Relaxed point defects in HfSc4N5 (Immm)

Each is one defect in a periodic cell, named by the atoms that it adds and removes. Nearby atoms may have rearranged, and its site needn't be the most stable one. Unless it was free, the lattice is the bulk crystal's, which may come from another functional.

One N vacancy (Hf6N29Sc24), relaxed in r2SCAN:
59
Lattice="-3.1835 -8.9819 0 -9.5505 0 0 4.7752 -2.2455 -7.9654" pbc="T T T"
Hf -4.771 -6.748 -7.961
Hf -1.597 -6.749 -7.962
N -6.366 -6.734 -6.408
N -3.185 -6.737 -6.404
N 0 -6.736 -6.409
N -3.183 -2.244 -6.4
N -0.008 -2.249 -6.399
N 3.191 -2.245 -6.4
Sc -6.37 -8.986 -6.332
Sc -3.174 -8.975 -6.345
Sc -0.005 -8.975 -6.343
Sc -6.373 -4.5 -6.339
Sc -3.182 -4.484 -6.337
Sc 0.005 -4.497 -6.339
N -7.952 -8.99 -4.771
N -4.782 -8.991 -4.768
N -1.591 -8.983 -4.779
Sc -7.966 -6.729 -4.766
Sc -4.774 -6.739 -4.778
Sc -1.585 -6.746 -4.766
N -4.769 -4.481 -4.767
N -1.598 -4.483 -4.767
N 1.592 -4.491 -4.776
Sc -4.838 -2.247 -4.825
Sc -1.528 -2.243 -4.827
Sc 1.592 -2.244 -4.764
Sc -9.545 -8.988 -3.201
Sc -3.19 -8.987 -3.201
Sc -6.366 -8.896 -3.201
N -9.55 -6.735 -3.189
N -6.368 -6.747 -3.19
N -3.182 -6.725 -3.19
Sc -3.185 -4.577 -3.209
Sc -6.36 -4.485 -3.205
Sc -0.006 -4.485 -3.208
N -6.355 -2.245 -3.185
N -0.012 -2.247 -3.185
N -11.142 -8.982 -1.561
N -7.954 -8.985 -1.565
N -4.78 -8.99 -1.567
Sc -7.965 -6.731 -1.621
Sc -4.776 -6.736 -1.607
Sc -1.585 -6.742 -1.622
N -7.959 -4.49 -1.553
N -4.77 -4.484 -1.561
N -1.596 -4.487 -1.557
Sc -7.959 -2.246 -1.625
Sc -4.838 -2.247 -1.559
Sc -1.53 -2.242 -1.56
Hf -9.556 -8.971 -0.003
Hf -3.177 -8.967 -0.002
N -9.55 -6.737 0
N -6.367 -6.737 -0.001
N -3.183 -6.738 -0.002
Hf -3.182 -4.491 -0.008
N -9.557 -2.245 -0.007
N -6.361 -2.242 -0.007
N -3.183 -2.245 -0.01
Hf -3.184 -0.003 -0.007
